Relaxed structures: F-43m ZnTe(110) on F-43m CuI(110)

1 cell of ZnTe(110) on 1 of CuI(110), with [1-10] along [1-10]; the film is strained by −1.7% and −1.7% in the plane and +1.3% along its normal. The learned potential PET-MAD placed the film on the substrate, for up to three pairs of terminations. DFT then relaxed up to 6 Å on each side of the interface, with the rest of the substrate held and the rest of the film rigid, and the same atoms of each slab alone.

The interface (9 Cu, 9 I, 9 Te and 9 Zn atoms), relaxed in r2SCAN+rVV10:
36
Lattice="4.2321 0 0 0 5.9851 0 0 0 50.4" pbc="T T F"
I 2.1 1.431 6.777
Cu 4.214 0.667 7.968
Cu 2.138 2.717 8.959
I 0.013 4.346 9.091
Cu 0.006 5.941 11.092
I 2.12 1.448 11.214
Cu 2.116 2.993 13.288
I 0 4.489 13.288
Cu 0 0 15.404
I 2.116 1.496 15.404
Cu 2.116 2.993 17.52
I 0 4.489 17.52
Cu 4.224 0.001 19.627
I 2.109 1.495 19.631
I 4.222 4.479 21.725
Cu 2.106 2.988 21.756
I 2.105 1.444 23.831
Cu 4.224 5.891 23.917
Te 4.223 4.411 25.948
Zn 2.107 2.944 26.144
Te 2.11 1.341 28.187
Zn 4.226 5.792 28.17
Zn 2.11 2.817 30.36
Te 4.225 4.34 30.353
Te 2.108 1.347 32.526
Zn 4.225 5.807 32.525
Zn 2.109 2.814 34.704
Te 4.225 4.34 34.705
Te 2.108 1.347 36.884
Zn 4.225 5.807 36.883
Zn 2.108 2.826 39.028
Te 4.224 4.359 39.08
Te 2.104 1.338 41.193
Zn 4.222 5.78 41.326
Zn 2.098 3.283 42.872
Te 4.215 4.511 43.623

The strained slab of F-43m ZnTe(110) alone (9 Te and 9 Zn atoms), relaxed in r2SCAN+rVV10:
18
Lattice="4.2321 0 0 0 5.9851 0 0 0 32" pbc="T T F"
Te 4.217 4.516 7.082
Zn 2.099 3.29 7.833
Zn 4.221 5.785 9.378
Te 2.103 1.344 9.512
Te 4.223 4.363 11.622
Zn 2.108 2.83 11.675
Te 2.108 1.347 13.82
Zn 4.225 5.807 13.82
Zn 2.109 2.814 15.999
Te 4.225 4.34 15.999
Te 2.108 1.347 18.178
Zn 4.225 5.807 18.178
Zn 2.108 2.826 20.323
Te 4.224 4.359 20.374
Te 2.104 1.338 22.488
Zn 4.222 5.78 22.621
Zn 2.098 3.283 24.166
Te 4.215 4.511 24.918
